Relaxed point defects in SnIn4S6Se2 (Pmma)

Each is one defect in a periodic cell, named by the atoms that it adds and removes. Nearby atoms may have rearranged, and its site needn't be the most stable one. Unless it was free, the lattice is the bulk crystal's, which may come from another functional.

One interstitial Ag atom (AgIn16S24Se8Sn4), relaxed in r2SCAN+rVV10 with the lattice free:
53
Lattice="-7.6596 -7.6674 0 -7.6596 7.6674 0 0 23.0023 -10.9262" pbc="T T T"
Se -13.405 21.141 -10.889
Se -5.745 24.849 -10.889
S -11.649 15.322 -8.291
S -7.5 15.333 -8.291
S -3.99 15.333 -8.291
In -5.745 17.404 -8.26
In -5.745 20.918 -8.26
S -7.5 22.99 -8.291
In -5.745 13.258 -8.172
In -13.405 17.397 -8.172
S -7.603 19.161 -8.092
S -3.888 19.161 -8.092
S -7.592 11.494 -8.03
S -11.557 19.161 -8.03
In -9.575 15.327 -6.927
In -1.915 15.327 -6.927
In -11.467 11.494 -5.571
S -13.405 13.33 -5.57
S -5.745 17.325 -5.57
In -7.682 19.161 -5.571
S -5.745 9.631 -5.538
In -7.665 11.494 -5.493
In -3.825 11.494 -5.493
S -5.745 13.356 -5.538
S -9.579 5.691 -5.426
S -9.571 9.629 -5.426
S -1.919 9.629 -5.426
S -9.571 13.359 -5.426
In -5.745 7.638 -4.084
In -13.405 7.682 -4.084
S -11.452 3.826 -2.951
S -7.827 3.826 -3.014
S -3.663 3.826 -3.014
S -7.698 11.494 -2.951
In -9.654 2.024 -2.752
In -9.654 5.629 -2.752
In -1.836 5.629 -2.752
In -9.495 9.691 -2.752
S -7.803 0.028 -2.69
S -7.803 7.625 -2.69
S -3.687 7.625 -2.69
S -11.347 7.695 -2.69
Ag -5.745 3.826 -1.698
Se -9.6 -1.934 -0.038
Se -5.745 -1.931 -0.046
Sn -11.465 0.034 -0.018
Sn -7.685 -0.049 -0.018
Sn -3.805 -0.049 -0.018
Sn -0.025 0.034 -0.018
Se -13.405 1.916 -0.046
Se -9.549 1.919 -0.038
Se -1.941 1.919 -0.038
Se -9.549 5.733 -0.038
